Relaxed structures: CaY2Se4

In CaY2Se4, one Se atom in 16 (5-fold site) was replaced by P, Te or I. All runs used one cell of 28 atoms, in which the atoms and the lattice relaxed.

P substituting for Se (5-fold site) in CaY2Se4 (P2/m), 1 in 16, spin-polarized, relaxed in r2SCAN:
28
Lattice="4.8232 0 6.8224 -7.0469 8.2657 -0.0031 -7.0469 -8.2657 -0.0031" pbc="T T T"
Ca -7.033 -8.248 0.018
Ca -7.033 -4.15 0.018
Ca -7.041 -0.001 -0.003
Ca -7.041 4.134 -0.003
P -5.786 -6.199 1.797
Se -2.299 -4.149 1.814
Se -5.811 -2.052 1.76
Se -9.346 0.016 1.811
Se -2.3 -0.008 1.822
Se -5.806 2.066 1.761
Se -2.3 4.141 1.822
Se -5.811 6.185 1.76
Y -4.64 -8.241 3.402
Y -4.64 -4.158 3.402
Y -8.168 -2.064 3.404
Y -1.121 -2.069 3.407
Y -4.639 -0.012 3.409
Y -8.16 2.066 3.414
Y -1.121 2.066 3.376
Y -4.639 4.145 3.409
Se -6.987 -4.146 4.966
Se -6.98 0.001 4.997
Se 0.06 0.013 4.969
Se -3.443 2.066 5.041
Se -6.98 4.131 4.997
Se -3.452 -6.199 5.075
Se -3.459 -2.065 5.068
Se -3.459 6.197 5.068

P substituting for Se (5-fold site) in CaY2Se4 (P2/m), 1 in 16, spin-polarized, relaxed in PBEsol (doubtful):
28
Lattice="4.7155 0 6.7324 -6.9339 8.1413 0.0283 -6.9339 -8.1413 0.0283" pbc="T T T"
Ca -6.901 -8.094 0.064
Ca -6.901 -4.118 0.064
P -5.739 -6.106 1.814
Se -2.276 -4.084 1.783
Se -5.723 -2.025 1.756
Se -9.21 0.013 1.812
Se -2.285 -0.013 1.792
Se -5.708 2.035 1.754
Se -2.285 4.083 1.792
Se -5.723 6.095 1.756
Y -4.608 -8.084 3.357
Y -4.608 -4.128 3.357
Y -8.055 -2.03 3.41
Y -1.122 -2.041 3.382
Y -4.568 -0.015 3.399
Y -8.04 2.035 3.406
Y -1.074 2.035 3.35
Y -4.568 4.086 3.399
Se -3.422 -6.106 5.04
Se -6.888 -4.058 4.997
Se -3.439 -2.057 5.037
Se -6.869 0.005 4.991
Se 0.046 -0.013 4.969
Se -3.42 2.035 5.023
Se -6.869 4.066 4.991
Se -3.439 6.128 5.037
Ca -2.22 -0.008 6.756
Ca -2.22 4.079 6.756

Te substituting for Se (5-fold site) in CaY2Se4 (P2/m), 1 in 16, relaxed in r2SCAN:
28
Lattice="4.8845 0 6.9183 -7.0682 8.3154 -0.0512 -7.0682 -8.3154 -0.0512" pbc="T T T"
Ca -7.06 0.017 -0.035
Ca -7.06 4.141 -0.035
Te -5.665 -6.237 1.562
Se -5.796 -2.063 1.743
Se -5.809 2.079 1.747
Se -5.796 6.221 1.743
Se -9.319 -0.015 1.816
Se -2.251 -4.142 1.867
Se -2.281 -0.001 1.856
Se -2.281 4.159 1.856
Y -8.148 -2.09 3.384
Y -1.08 -2.068 3.435
Y -4.643 0.014 3.411
Y -8.172 2.079 3.402
Y -1.106 2.079 3.432
Y -4.643 4.144 3.411
Y -4.6 -4.1 3.454
Y -4.6 8.258 3.454
Se -6.983 -4.17 4.97
Se -6.997 -0.013 4.971
Se 0.085 0.012 5.021
Se -6.997 4.17 4.971
Se -3.467 -6.237 5.079
Se -3.45 -2.03 5.088
Se -3.454 2.079 5.085
Se -3.45 6.188 5.088
Ca -2.252 -4.083 6.824
Ca -2.252 8.241 6.824

Te substituting for Se (5-fold site) in CaY2Se4 (P2/m), 1 in 16, relaxed in PBEsol:
28
Lattice="4.8168 0 6.8329 -6.9759 8.1962 -0.0465 -6.9759 -8.1962 -0.0465" pbc="T T T"
Ca -6.969 0.018 -0.031
Ca -6.969 4.08 -0.031
Te -5.569 -6.147 1.528
Se -5.712 -2.036 1.713
Se -5.726 2.049 1.717
Se -5.712 6.134 1.713
Se -2.234 -4.085 1.828
Se -9.21 -0.014 1.782
Se -2.261 -0.001 1.817
Se -2.261 4.099 1.817
Y -8.044 -2.06 3.349
Y -4.543 -4.041 3.418
Y -1.068 -2.038 3.395
Y -4.584 0.015 3.372
Y -8.069 2.049 3.368
Y -1.088 2.049 3.387
Y -4.584 4.083 3.372
Y -4.543 8.139 3.418
Se -6.886 -4.111 4.933
Se -6.899 -0.011 4.937
Se -6.899 4.11 4.937
Se -3.436 -6.147 5.035
Se -3.419 -1.996 5.041
Se 0.09 0.013 4.979
Se -3.419 2.049 5.035
Se -3.419 6.094 5.041
Ca -2.227 -4.022 6.744
Ca -2.227 8.121 6.744

I substituting for Se (5-fold site) in CaY2Se4 (P2/m), 1 in 16, relaxed in r2SCAN:
28
Lattice="4.8929 0 6.9184 -7.0593 8.2918 -0.0658 -7.0593 -8.2918 -0.0658" pbc="T T T"
Ca -7.045 0.035 -0.037
Ca -7.045 4.111 -0.037
I -5.597 -6.219 1.503
Se -5.776 -2.069 1.711
Se -5.815 2.073 1.714
Se -5.776 6.215 1.711
Se -9.328 -0.024 1.791
Se -2.248 0.026 1.836
Se -2.248 4.12 1.836
Se -2.269 -4.122 1.857
Y -8.117 -2.097 3.352
Y -1.057 -2.049 3.417
Y -4.642 0.045 3.383
Y -8.171 2.073 3.378
Y -4.642 4.101 3.383
Y -4.545 -3.981 3.5
Y -1.159 2.073 3.474
Y -4.545 8.126 3.5
Se -6.95 -4.177 4.935
Se -6.993 -0.011 4.962
Se 0.11 0.031 5.001
Se -6.993 4.157 4.962
Se -3.471 -6.219 5.069
Se -3.429 -1.977 5.093
Se -3.45 2.073 5.097
Se -3.429 6.123 5.093
Ca -2.266 -4.009 6.766
Ca -2.266 8.155 6.766

I substituting for Se (5-fold site) in CaY2Se4 (P2/m), 1 in 16, relaxed in PBEsol:
28
Lattice="4.8212 0 6.828 -6.965 8.1716 -0.0585 -6.965 -8.1716 -0.0585" pbc="T T T"
Ca -6.953 0.035 -0.031
Ca -6.953 4.05 -0.031
I -5.503 -6.129 1.479
Se -5.691 -2.039 1.681
Se -5.731 2.043 1.686
Se -5.691 6.125 1.681
Se -2.252 -4.063 1.815
Se -9.217 -0.023 1.757
Se -2.233 0.025 1.795
Se -2.233 4.061 1.795
Y -8.013 -2.067 3.318
Y -4.583 0.045 3.345
Y -8.066 2.043 3.345
Y -4.583 4.041 3.345
Y -1.048 -2.018 3.377
Y -1.14 2.043 3.426
Y -4.49 -3.927 3.459
Y -4.49 8.013 3.459
Se -6.852 -4.117 4.903
Se -6.891 -0.01 4.929
Se -6.891 4.096 4.929
Se -3.441 -6.129 5.024
Se -3.398 -1.944 5.044
Se 0.113 0.031 4.961
Se -3.416 2.043 5.045
Se -3.398 6.03 5.044
Ca -2.239 -3.954 6.687
Ca -2.239 8.04 6.687
